Relaxed point defects in As2S3 (P21/c)

Each is one defect in a periodic cell, named by the atoms that it adds and removes. Nearby atoms may have rearranged, and its site needn't be the most stable one. Unless it was free, the lattice is the bulk crystal's, which may come from another functional.

One S vacancy (As24S35, charge +2), loosely relaxed in r2SCAN+rVV10:
59
Lattice="0 9.6338 0 0.1166 0 11.455 12.84 0 -0.0241" pbc="T T T"
As 10.036 1.796 0.017
As 5.829 1.738 0.097
As 11.691 8.696 0.285
S 10.802 3.638 1.046
S 6.483 3.635 1.111
S 2.178 3.663 1.158
S 8.277 6.757 1.399
S 12.66 6.997 1.367
S 4.039 6.857 1.505
S 0.192 0.885 1.593
S 8.646 0.984 1.635
S 4.335 0.99 1.678
As 7.99 2.924 2.64
As 12.237 2.851 2.595
As 3.74 2.945 2.669
As 6.962 7.727 2.997
As 11.309 7.762 3.125
As 2.822 7.829 3.196
S 6.325 5.726 3.942
S 10.75 5.713 3.885
S 2.2 5.837 4.139
S 10.983 1.897 4.228
S 6.726 1.898 4.251
S 2.484 1.954 4.3
S 8.502 8.326 4.537
S 4.389 8.444 4.724
S 12.776 8.408 4.694
As 9.138 6.337 5.367
As 5.006 6.465 5.602
As 0.631 6.485 5.681
As 8.026 2.997 5.794
As 12.311 3.038 5.773
As 3.777 3.079 5.833
S 8.673 1.103 6.817
S 0.134 1.157 6.834
S 4.416 1.183 6.865
S 10.176 7.487 7.078
S 6.39 7.689 7.244
S 10.817 3.792 7.332
S 1.854 7.618 7.269
S 2.283 3.849 7.391
S 6.577 3.823 7.376
As 10.191 1.846 8.322
As 1.671 1.878 8.334
As 5.933 1.882 8.388
As 8.51 6.702 8.363
As 4.889 6.741 8.83
As 0.664 6.706 8.988
S 8.765 8.371 9.796
S 4.366 8.738 9.779
S 12.908 8.802 9.779
S 8.902 2.887 9.929
S 0.432 2.896 9.995
S 4.665 2.881 10.014
S 6.335 5.951 10.366
S 2.284 6.072 10.424
As 7.114 7.847 11.331
As 1.827 1.831 11.441
As 2.916 8.007 11.403

One S vacancy (As24S35, charge -2), loosely relaxed in r2SCAN+rVV10:
59
Lattice="0 9.6338 0 0.1166 0 11.455 12.84 0 -0.0241" pbc="T T T"
As 5.76 1.747 0.086
As 1.44 1.761 0.142
As 10.501 1.66 0.204
S 6.457 3.602 1.144
S 2.157 3.65 1.184
S 11.391 3.323 1.363
S 8.296 6.846 1.422
S 4.009 6.856 1.415
S 12.563 6.97 1.405
S 8.808 0.941 1.613
S 4.326 0.976 1.722
As 12.499 1.411 1.822
As 8.165 2.931 2.463
As 3.668 2.933 2.681
As 11.251 7.894 3.046
As 7.027 7.825 3.064
As 2.775 7.868 3.062
S 10.672 5.874 3.948
S 6.392 5.827 3.961
S 2.066 5.9 3.974
S 7.028 1.973 4.185
S 2.414 1.984 4.327
S 10.543 2.079 4.567
S 4.287 8.479 4.633
S 12.773 8.56 4.587
S 8.509 8.466 4.655
As 4.925 6.512 5.577
As 9.184 6.509 5.571
As 0.604 6.626 5.574
As 8.544 2.888 5.656
As 3.817 3.082 5.844
As 12.055 3.163 5.827
S 12.85 1.286 6.847
S 4.482 1.245 6.896
S 8.463 1.156 7.045
S 6.224 7.596 7.134
S 10.464 7.581 7.152
S 1.904 7.681 7.151
S 2.285 3.891 7.371
S 6.333 4.116 7.372
S 10.704 3.921 7.517
As 1.632 1.918 8.309
As 5.999 2.213 8.399
As 9.994 1.982 8.583
As 5.014 6.523 8.763
As 9.204 6.565 8.799
As 0.646 6.675 8.79
S 4.385 8.591 9.676
S 8.605 8.599 9.691
S 12.801 8.65 9.673
S 0.415 2.895 9.991
S 8.731 2.996 10.042
S 4.55 2.913 10.124
S 2.151 6.026 10.346
S 10.727 5.946 10.393
S 6.531 5.969 10.351
As 7.12 7.929 11.294
As 11.333 7.936 11.275
As 2.895 7.962 11.256

One S vacancy (As24S35, charge +1, atomic moments summing to 0.5 μB), relaxed in r2SCAN+rVV10:
59
Lattice="0 9.6338 0 0.1166 0 11.455 12.84 0 -0.0241" pbc="T T T"
As 10.146 1.769 0.111
As 5.833 1.681 0.154
As 1.547 1.78 0.162
S 6.498 3.594 1.128
S 2.257 3.68 1.144
S 10.743 3.723 1.059
S 8.277 6.745 1.357
S 4.022 6.857 1.442
S 12.752 6.931 1.425
S 4.34 0.973 1.742
S 8.708 0.987 1.715
S 0.059 1.105 1.76
As 12.274 3.093 2.637
As 8.021 2.932 2.671
As 3.74 2.956 2.695
As 6.98 7.74 2.965
As 11.406 7.855 3.039
As 2.829 7.849 3.127
S 6.34 5.735 3.906
S 10.81 5.819 3.891
S 2.203 5.862 4.068
S 6.752 1.917 4.293
S 2.449 1.996 4.332
S 11.033 2.081 4.287
S 8.499 8.363 4.507
S 12.865 8.514 4.638
S 4.409 8.453 4.659
As 9.174 6.379 5.331
As 4.99 6.466 5.544
As 0.672 6.576 5.62
As 8.041 3.019 5.844
As 3.771 3.07 5.875
As 12.306 3.149 5.877
S 8.709 1.125 6.844
S 0.135 1.229 6.874
S 4.402 1.159 6.883
S 10.165 7.535 7.071
S 1.96 7.658 7.178
S 6.377 7.662 7.198
S 6.564 3.791 7.43
S 2.325 3.848 7.472
S 10.797 3.835 7.462
As 8.496 6.723 8.329
As 5.936 1.831 8.41
As 10.208 1.85 8.393
As 1.648 1.89 8.426
As 0.715 6.677 8.827
As 4.88 6.684 8.8
S 8.602 8.457 9.706
S 12.878 8.638 9.741
S 4.372 8.693 9.729
S 8.92 2.815 10.024
S 4.664 2.791 10.055
S 0.39 2.892 10.06
S 6.339 5.91 10.339
S 2.296 6.038 10.333
As 7.058 7.821 11.315
As 11.492 7.84 11.319
As 2.872 7.98 11.333

One S vacancy (As24S35, charge -1, atomic moments summing to 0.5 μB), loosely relaxed in r2SCAN+rVV10:
59
Lattice="0 9.6338 0 0.1166 0 11.455 12.84 0 -0.0241" pbc="T T T"
As 10.145 1.598 0.069
As 1.43 1.698 0.078
As 5.708 1.758 0.099
S 6.445 3.615 1.143
S 11.248 3.192 1.209
S 1.959 3.588 1.266
S 4.038 6.83 1.409
S 8.305 6.861 1.421
S 12.569 6.893 1.402
S 8.639 0.946 1.648
S 4.277 1 1.725
As 12.629 1.579 1.924
As 8.11 2.974 2.528
As 3.632 2.959 2.671
As 11.282 7.868 3.03
As 2.798 7.84 3.056
As 7.033 7.842 3.062
S 10.645 5.874 3.94
S 6.421 5.844 3.965
S 2.119 5.875 3.986
S 6.961 2.044 4.261
S 2.474 2.006 4.369
S 10.512 2.176 4.542
S 4.298 8.487 4.627
S 8.527 8.513 4.634
S 12.807 8.524 4.568
As 4.957 6.536 5.58
As 0.627 6.592 5.567
As 9.187 6.559 5.563
As 8.482 2.975 5.721
As 12.07 3.202 5.771
As 3.847 3.126 5.867
S 12.85 1.294 6.764
S 4.496 1.262 6.911
S 8.519 1.18 7.057
S 6.247 7.631 7.133
S 10.499 7.611 7.14
S 1.918 7.664 7.143
S 2.289 3.883 7.386
S 6.442 4.078 7.424
S 10.747 3.899 7.537
As 1.604 1.901 8.274
As 5.954 2.188 8.434
As 10.167 1.898 8.458
As 5.043 6.559 8.763
As 9.229 6.625 8.787
As 0.672 6.653 8.789
S 4.367 8.578 9.692
S 8.617 8.63 9.706
S 12.832 8.626 9.685
S 0.355 2.828 9.979
S 4.521 2.948 10.131
S 8.961 2.872 10.136
S 2.185 5.995 10.342
S 6.558 5.977 10.345
S 10.731 5.946 10.372
As 2.885 7.934 11.28
As 7.119 7.935 11.302
As 11.363 7.91 11.287

One As vacancy (As23S36, charge -3), loosely relaxed in r2SCAN+rVV10:
59
Lattice="0 9.6338 0 0.1166 0 11.455 12.84 0 -0.0241" pbc="T T T"
As 5.808 1.737 0.119
As 10.334 1.774 0.119
S 1.732 3.243 1.132
S 6.517 3.607 1.154
S 11.096 3.565 1.201
S 3.992 6.736 1.416
S 8.341 6.857 1.447
S 12.563 6.941 1.434
S 4.32 0.956 1.625
S 8.745 0.986 1.621
S 12.812 0.463 1.718
As 12.701 2.542 2.515
As 3.434 2.929 2.495
As 8.106 2.909 2.64
As 11.504 8.268 3.009
As 2.712 7.721 3.057
As 7.048 7.821 3.097
S 2.085 5.752 4.02
S 6.402 5.814 3.994
S 10.751 5.977 4.01
S 2.486 1.883 4.302
S 6.845 1.927 4.267
S 10.716 1.891 4.359
S 4.223 8.409 4.619
S 0.209 8.535 4.666
S 8.485 8.498 4.673
As 12.065 3.086 5.62
As 0.592 6.516 5.597
As 4.919 6.492 5.587
As 9.287 6.536 5.551
As 3.774 3.073 5.792
As 8.201 2.978 5.853
S 12.864 1.299 6.771
S 4.423 1.198 6.87
S 8.692 1.181 7.05
S 1.941 7.566 7.172
S 6.19 7.595 7.16
S 10.53 7.685 7.167
S 2.292 3.917 7.277
S 10.665 3.993 7.28
S 6.575 3.865 7.366
As 5.95 1.947 8.379
As 10.438 2.082 8.442
As 1.411 2.079 8.466
As 0.645 6.592 8.802
As 4.957 6.594 8.814
As 9.275 6.682 8.783
S 12.873 3.127 9.73
S 0.108 8.629 9.699
S 4.312 8.568 9.741
S 8.587 8.653 9.731
S 4.644 2.862 10.031
S 9.12 2.956 10.123
S 2.135 5.927 10.387
S 6.509 5.971 10.352
S 10.77 6.036 10.37
As 2.811 7.869 11.333
As 7.141 7.906 11.334
As 11.451 7.998 11.279

One As vacancy (As23S36, charge -2, atomic moments summing to 0.7 μB), loosely relaxed in r2SCAN+rVV10:
59
Lattice="0 9.6338 0 0.1166 0 11.455 12.84 0 -0.0241" pbc="T T T"
As 5.789 1.744 0.115
As 10.338 1.689 0.163
S 1.686 3.326 1.136
S 11.118 3.532 1.15
S 6.506 3.612 1.156
S 4.01 6.767 1.421
S 12.571 6.84 1.43
S 8.328 6.852 1.443
S 4.287 0.974 1.619
S 12.771 0.462 1.686
S 8.744 0.979 1.674
As 12.772 2.519 2.435
As 3.449 2.944 2.47
As 8.132 2.953 2.601
As 11.419 8.024 3.036
As 2.728 7.741 3.063
As 7.047 7.82 3.09
S 2.114 5.769 4.03
S 6.415 5.824 4
S 10.724 5.911 4.005
S 2.516 1.919 4.278
S 6.898 2.004 4.281
S 10.556 1.953 4.509
S 4.243 8.429 4.621
S 0.128 8.488 4.639
S 8.519 8.488 4.659
As 12.01 3.116 5.645
As 0.633 6.521 5.619
As 4.935 6.516 5.597
As 9.262 6.54 5.572
As 3.855 3.084 5.744
As 8.28 2.969 5.847
S 0.098 1.304 6.731
S 4.39 1.227 6.885
S 8.571 1.131 7.08
S 2.351 3.982 7.212
S 1.949 7.62 7.169
S 6.213 7.618 7.161
S 10.537 7.646 7.164
S 6.557 3.898 7.375
S 10.731 3.87 7.485
As 1.463 2.177 8.316
As 5.932 2.004 8.396
As 10.242 1.868 8.461
As 0.672 6.641 8.807
As 4.974 6.613 8.808
As 9.262 6.663 8.794
S 12.928 3.273 9.57
S 0.099 8.64 9.732
S 4.341 8.596 9.741
S 8.611 8.644 9.739
S 4.613 2.89 10.064
S 9.068 2.84 10.158
S 2.176 5.969 10.373
S 6.514 5.986 10.353
S 10.763 6.012 10.365
As 2.838 7.904 11.332
As 7.14 7.918 11.333
As 11.454 7.957 11.309

One interstitial S atom (As24S37, charge -2), relaxed in r2SCAN+rVV10:
61
Lattice="0 9.6338 0 0.1166 0 11.455 12.84 0 -0.0241" pbc="T T T"
As 5.756 1.86 0.15
As 3.063 8.319 0.092
As 9.969 1.668 0.154
As 1.429 1.76 0.225
S 10.588 3.629 1.078
S 6.42 3.802 1.088
S 4.857 7.44 1.075
S 2.051 3.713 1.179
S 12.247 6.392 1.349
S 8.239 7.028 1.31
S 4.321 1.146 1.774
S 8.45 1.054 1.753
S 12.75 1.061 1.762
S 1.932 8.22 2.13
As 12.1 3.033 2.667
As 3.591 3.072 2.72
As 7.911 3.089 2.652
As 3.203 6.666 3.047
As 11.298 7.582 3.039
As 7.131 7.938 3.057
S 6.593 5.883 3.884
S 10.636 5.678 4.052
S 2.422 1.948 4.34
S 10.893 2.005 4.33
S 6.629 2.145 4.306
S 1.775 5.432 4.416
S 8.798 8.517 4.507
S 4.071 8.121 4.555
S 12.837 8.317 4.56
As 5.183 6.459 5.588
As 9.263 6.625 5.621
As 3.631 3.145 5.887
As 12.241 3.05 5.886
As 7.952 3.214 5.874
As 0.449 6.515 5.873
S 4.341 1.213 6.822
S 8.54 1.236 6.805
S 6.468 7.796 6.849
S 12.901 1.107 6.855
S 10.683 7.713 7.032
S 1.922 7.633 7.258
S 6.473 3.929 7.432
S 2.146 3.775 7.524
S 10.78 3.789 7.467
As 1.563 1.778 8.442
As 10.085 1.78 8.368
As 5.864 1.87 8.381
As 5.167 7.023 8.602
As 9.246 6.896 8.668
As 0.93 6.695 9.098
S 4.876 9.019 9.468
S 8.865 8.856 9.598
S 8.848 2.78 10.021
S 4.566 2.872 10.016
S 0.125 8.619 10.009
S 0.277 2.786 10.072
S 6.729 6.192 10.064
S 10.672 5.971 10.185
S 2.67 6.32 10.475
As 6.945 8.138 11.179
As 11.287 7.772 11.349

One interstitial S atom (As24S37, charge -1, atomic moments summing to 0.7 μB), loosely relaxed in r2SCAN+rVV10:
61
Lattice="0 9.6338 0 0.1166 0 11.455 12.84 0 -0.0241" pbc="T T T"
As 1.45 1.769 0.219
As 5.758 1.818 0.153
As 10.021 1.767 0.158
S 10.661 3.699 1.134
S 6.397 3.757 1.112
S 4.766 7.374 1.05
S 2.098 3.71 1.184
S 8.266 7.017 1.331
S 12.448 6.575 1.415
S 8.527 1.081 1.75
S 4.313 1.085 1.774
S 12.769 1.069 1.757
S 1.778 8.031 2.026
As 3.609 3.014 2.729
As 12.162 3.036 2.707
As 7.922 3.085 2.663
As 3.162 6.555 2.994
As 11.243 7.709 3.101
As 7.103 7.935 3.051
S 6.562 5.878 3.87
S 10.629 5.747 4.03
S 2.402 1.926 4.341
S 10.916 2.024 4.347
S 6.665 2.108 4.314
S 1.679 5.409 4.398
S 3.989 8.083 4.469
S 8.743 8.536 4.533
S 12.782 8.384 4.595
As 5.113 6.445 5.543
As 9.233 6.634 5.629
As 0.42 6.538 5.849
As 3.618 3.12 5.883
As 12.261 3.068 5.908
As 7.959 3.193 5.883
S 4.344 1.208 6.826
S 8.581 1.252 6.847
S 6.401 7.755 6.841
S 12.887 1.129 6.89
S 10.627 7.745 7.067
S 1.925 7.639 7.214
S 6.456 3.913 7.438
S 2.166 3.783 7.531
S 10.792 3.835 7.481
As 5.861 1.888 8.385
As 10.106 1.86 8.408
As 1.572 1.797 8.459
As 5.167 6.901 8.607
As 9.278 6.875 8.729
As 0.9 6.704 9.021
S 4.801 8.91 9.434
S 8.861 8.838 9.669
S 4.569 2.866 10.033
S 0.15 8.651 9.96
S 0.308 2.835 10.086
S 8.863 2.865 10.051
S 6.742 6.138 10.088
S 10.744 6.019 10.264
S 2.628 6.256 10.396
As 7.02 8.087 11.188
As 11.353 7.885 11.337
As 3.236 8.271 11.325

One interstitial As atom (As25S36, charge +5), loosely relaxed in r2SCAN+rVV10:
61
Lattice="0 9.6338 0 0.1166 0 11.455 12.84 0 -0.0241" pbc="T T T"
As 1.488 1.563 0.054
As 5.953 1.623 0.166
As 10.226 1.693 0.157
S 2.965 3.301 0.658
S 6.615 3.592 1.075
S 10.795 3.658 1.128
As 1.352 5.635 1.207
S 3.405 6.809 1.393
S 8.298 6.788 1.409
S 12.69 7.352 1.399
S 8.723 0.943 1.716
S 0.22 1.125 1.843
S 4.732 0.735 1.858
As 8.131 2.958 2.608
As 12.286 3.079 2.704
As 4.31 2.681 2.878
As 7.085 7.789 3.049
As 10.925 7.918 3.22
As 2.536 8.035 3.317
S 10.599 5.784 3.92
S 6.417 5.841 3.992
S 1.93 5.929 3.972
S 2.74 1.973 4.327
S 6.768 1.982 4.254
S 11.043 2.033 4.304
S 8.738 8.434 4.591
S 4.244 8.489 4.652
S 12.524 8.522 4.689
As 9.198 6.443 5.622
As 0.315 6.519 5.568
As 4.924 6.531 5.582
As 8.068 3.166 5.728
As 12.342 3.081 5.884
As 3.918 3.168 5.943
S 0.183 1.166 6.842
S 4.695 1.254 6.915
S 8.291 1.22 7.02
S 1.714 7.501 7.107
S 6.256 7.605 7.122
S 10.482 7.549 7.173
S 6.705 4.069 7.323
S 10.762 3.755 7.426
S 2.351 3.819 7.451
As 6.355 2.023 8.221
As 1.718 1.831 8.353
As 10.18 1.82 8.413
As 0.345 6.602 8.688
As 9.202 6.563 8.821
As 4.964 6.651 8.753
S 12.722 8.643 9.54
S 4.289 8.675 9.62
S 8.642 8.593 9.72
S 0.393 2.778 10.025
S 9.042 2.815 10.083
S 2.068 6.024 10.259
S 6.413 5.998 10.353
S 10.752 5.952 10.39
S 4.344 2.848 10.57
As 2.65 8.137 11.003
As 11.271 7.988 11.164
As 7.134 7.903 11.316

One interstitial As atom (As25S36, charge +3), loosely relaxed in r2SCAN+rVV10:
61
Lattice="0 9.6338 0 0.1166 0 11.455 12.84 0 -0.0241" pbc="T T T"
As 0.022 4.804 0.002
As 10.149 1.73 0.136
As 1.576 1.638 0.16
As 5.788 1.747 0.156
S 2.129 3.671 1.046
S 6.415 3.66 1.143
S 10.88 3.636 1.272
S 3.974 6.779 1.37
S 8.313 6.803 1.393
S 12.657 6.896 1.397
S 4.183 1.059 1.705
S 8.709 1.075 1.748
S 0.152 0.879 1.769
As 3.712 2.994 2.746
As 7.955 3.035 2.681
As 12.424 2.8 2.815
As 2.732 7.796 3.039
As 7.081 7.813 3.039
As 11.15 7.762 3.114
S 10.668 5.728 3.982
S 2.07 5.819 3.965
S 6.449 5.841 3.978
S 2.459 2.002 4.339
S 6.737 2.004 4.313
S 11.058 1.942 4.377
S 4.263 8.462 4.561
S 8.682 8.451 4.553
S 12.715 8.465 4.557
As 0.584 6.537 5.53
As 4.945 6.559 5.548
As 9.192 6.491 5.564
As 3.77 3.142 5.888
As 8.016 3.083 5.896
As 12.37 3.077 5.911
S 0.238 1.145 6.874
S 4.308 1.181 6.876
S 8.689 1.172 6.874
S 6.22 7.647 7.127
S 10.51 7.623 7.107
S 1.893 7.678 7.061
S 6.515 3.8 7.468
S 10.893 3.801 7.48
S 2.283 3.88 7.469
As 1.802 1.839 8.323
As 5.891 1.822 8.402
As 10.224 1.821 8.398
As 0.535 6.812 8.625
As 9.251 6.636 8.708
As 5.003 6.608 8.755
S 4.251 8.567 9.694
S 8.77 8.58 9.736
S 12.811 8.73 9.674
S 0.306 2.697 10.032
S 4.644 2.826 10.044
S 8.987 2.842 10.07
S 2.099 5.983 10.16
S 6.54 5.979 10.294
S 10.812 5.948 10.384
As 2.816 7.887 11.301
As 7.171 7.89 11.283
As 11.382 7.967 11.28

One interstitial As atom (As25S36, charge +2, atomic moments summing to 0.6 μB), loosely relaxed in r2SCAN+rVV10:
61
Lattice="0 9.6338 0 0.1166 0 11.455 12.84 0 -0.0241" pbc="T T T"
As 0.007 4.814 0
As 10.171 1.776 0.13
As 1.71 1.613 0.25
As 5.911 1.714 0.167
S 6.49 3.659 1.142
S 2.357 3.575 1.169
S 10.855 3.691 1.256
S 12.495 6.945 1.303
S 3.96 6.753 1.384
S 8.271 6.87 1.36
S 0.151 0.943 1.785
S 4.472 0.918 1.773
S 8.765 1.094 1.767
As 8.014 3.053 2.7
As 3.884 2.878 2.753
As 12.445 2.888 2.786
As 2.701 7.763 3.031
As 7.017 7.832 3.016
As 11.128 7.814 3.096
S 2.009 5.791 3.944
S 6.421 5.843 3.953
S 10.618 5.796 3.971
S 2.54 1.935 4.341
S 6.806 2.014 4.336
S 11.091 1.997 4.361
S 8.585 8.501 4.537
S 12.724 8.471 4.536
S 4.21 8.42 4.579
As 0.544 6.527 5.522
As 4.9 6.5 5.53
As 9.14 6.563 5.556
As 3.821 3.062 5.886
As 8.065 3.128 5.91
As 12.416 3.086 5.914
S 0.234 1.143 6.903
S 4.39 1.127 6.903
S 8.744 1.205 6.864
S 1.865 7.615 7.077
S 6.157 7.619 7.103
S 10.426 7.683 7.101
S 2.337 3.82 7.469
S 6.545 3.793 7.485
S 10.954 3.827 7.493
As 1.829 1.802 8.345
As 5.949 1.807 8.427
As 10.257 1.859 8.41
As 4.948 6.575 8.737
As 0.518 6.723 8.657
As 9.071 6.749 8.688
S 4.195 8.535 9.67
S 8.488 8.715 9.662
S 12.805 8.668 9.652
S 0.464 2.67 10.131
S 4.69 2.768 10.08
S 9.004 2.876 10.057
S 2.116 5.929 10.183
S 6.472 5.978 10.299
S 10.581 6.05 10.28
As 11.246 8.009 11.192
As 2.793 7.847 11.308
As 7.05 7.924 11.273

As in place of one S atom (As25S35, charge -1), relaxed in r2SCAN+rVV10:
60
Lattice="0 9.6338 0 0.1166 0 11.455 12.84 0 -0.0241" pbc="T T T"
As 5.842 1.707 0.148
As 10.128 1.707 0.146
As 1.555 1.691 0.161
S 2.239 3.622 1.113
S 6.492 3.639 1.116
S 10.785 3.667 1.079
As 0.014 6.627 1.403
S 3.931 6.834 1.389
S 8.278 6.821 1.389
S 8.651 1.004 1.742
S 0.077 1.018 1.757
S 4.377 0.982 1.75
As 12.291 3.035 2.642
As 3.742 2.965 2.676
As 8.015 2.987 2.666
As 2.616 7.765 3.016
As 6.992 7.768 3.034
As 11.43 7.761 2.999
S 2.083 5.776 3.981
S 6.353 5.796 3.974
S 10.684 5.844 4.001
S 2.463 2.007 4.321
S 6.75 2.009 4.312
S 11.034 2.041 4.298
S 4.209 8.446 4.563
S 8.493 8.452 4.578
S 12.847 8.463 4.646
As 0.656 6.544 5.603
As 9.183 6.549 5.565
As 4.865 6.555 5.556
As 3.773 3.094 5.874
As 8.041 3.103 5.874
As 12.312 3.135 5.861
S 4.416 1.16 6.839
S 8.7 1.174 6.841
S 0.131 1.204 6.851
S 2.006 7.624 7.115
S 6.169 7.646 7.107
S 10.462 7.668 7.112
S 2.307 3.819 7.472
S 6.563 3.807 7.47
S 10.834 3.83 7.462
As 1.651 1.838 8.402
As 5.924 1.821 8.395
As 10.211 1.843 8.395
As 0.679 6.678 8.724
As 4.903 6.697 8.771
As 9.209 6.7 8.767
S 12.917 8.656 9.608
S 4.274 8.652 9.716
S 8.549 8.663 9.714
S 4.663 2.796 10.045
S 8.946 2.81 10.042
S 0.39 2.802 10.056
S 2.164 5.965 10.28
S 6.428 6 10.31
S 10.76 6.053 10.281
As 2.709 7.887 11.31
As 7.085 7.911 11.3
As 11.535 7.907 11.31

S in place of one As atom (As47S73, charge +1), relaxed in r2SCAN+rVV10:
120
Lattice="0.1166 9.6338 11.455 -0.1166 9.6338 -11.455 -12.84 9.6338 0.0241" pbc="T T T"
S -8.931 16.448 -10.033
S -12.898 20.236 -9.654
S -0.802 12.345 -8.827
As -4.97 12.626 -8.769
As -10.199 17.419 -8.386
S -10.837 15.444 -7.445
S -6.557 15.446 -7.449
S -1.876 11.585 -7.203
S -6.207 11.644 -7.12
S -0.148 8.438 -6.859
S -8.682 18.094 -6.844
As -8.03 16.179 -5.852
As -3.75 16.177 -5.861
As -12.31 16.164 -5.845
As -9.196 12.74 -5.561
As -4.912 12.766 -5.578
As -0.526 12.764 -5.59
S -8.531 10.822 -4.576
S -4.175 10.849 -4.636
S -12.795 20.447 -4.606
S -8.545 20.459 -4.571
S -2.458 7.624 -4.306
S -11.026 17.284 -4.304
S -6.739 17.289 -4.31
S -2.457 17.286 -4.316
S -10.668 13.456 -3.957
S -6.368 13.465 -3.971
S -2.027 13.482 -4.042
S -10.688 23.101 -3.977
As -2.673 11.504 -3.065
As -11.294 11.473 -3.034
As -7.013 11.486 -3.034
As -11.293 21.122 -3.023
As -7.023 21.129 -3.029
As -3.721 6.649 -2.654
As -12.286 16.303 -2.653
As -8.01 16.315 -2.666
As -3.734 16.314 -2.677
As -12.283 25.951 -2.651
S -4.334 8.634 -1.729
S -0.088 8.642 -1.735
S -8.631 8.656 -1.72
S -8.64 18.287 -1.716
S -4.363 18.287 -1.726
S -12.556 12.483 -1.374
S -8.285 12.468 -1.393
S -3.962 12.471 -1.438
S -12.564 22.092 -1.385
S -8.302 22.099 -1.384
S -6.486 6.004 -1.123
S -2.189 5.976 -1.104
S -10.759 15.634 -1.116
S -6.488 15.635 -1.126
S -2.214 15.622 -1.139
S -10.762 25.277 -1.111
As -10.102 7.923 -0.124
As -5.818 7.916 -0.136
As -1.545 7.904 -0.127
As -10.112 17.549 -0.121
As -5.837 17.546 -0.129
As -1.566 17.532 -0.143
As -2.691 11.355 0.137
As -2.753 20.91 0.129
As -11.253 11.446 0.172
As -6.999 11.365 0.165
As -11.275 20.978 0.172
As -7.02 20.981 0.157
S -6.342 13.279 1.149
S -2.05 13.27 1.136
S -6.359 22.907 1.138
S -1.921 3.543 1.193
S -10.711 13.321 1.23
S -10.629 22.904 1.152
S -4.54 6.801 1.416
S -0.25 6.797 1.414
S -8.82 16.44 1.424
S -4.544 16.436 1.413
S -0.26 16.446 1.406
S -4.183 10.632 1.719
S -8.502 10.655 1.747
S -12.745 20.251 1.767
S -8.473 20.262 1.764
S -4.184 20.27 1.759
As -9.11 12.624 2.707
As -4.811 12.601 2.683
As -0.534 12.596 2.683
As -9.112 22.242 2.701
As -5.802 7.785 3.062
As -1.529 7.766 3.055
As -10.086 17.417 3.071
As -5.808 17.406 3.065
As -1.551 17.385 3.057
S -2.156 5.793 4.005
S -10.716 15.447 4.026
S -6.444 15.436 4.008
S -2.172 15.413 4.003
S -6.076 11.627 4.338
S -1.803 11.622 4.334
S -10.359 11.638 4.35
S -10.369 21.261 4.353
S -4.277 8.457 4.6
S -0.014 8.456 4.596
S -8.562 18.091 4.61
S -4.285 18.077 4.611
As -12.191 16.184 5.617
As -7.911 16.178 5.606
As -3.641 16.156 5.602
As -9.067 12.744 5.897
As -4.791 12.738 5.887
As -0.508 12.731 5.871
S -4.135 10.824 6.895
S -12.711 20.443 6.896
S -6.614 17.288 7.147
S -10.901 17.296 7.16
S -6.264 13.467 7.484
S -1.97 13.471 7.479
As -2.595 11.497 8.408
As -7.887 16.314 8.788
S 0.023 8.652 9.727
S -3.852 12.487 10.101
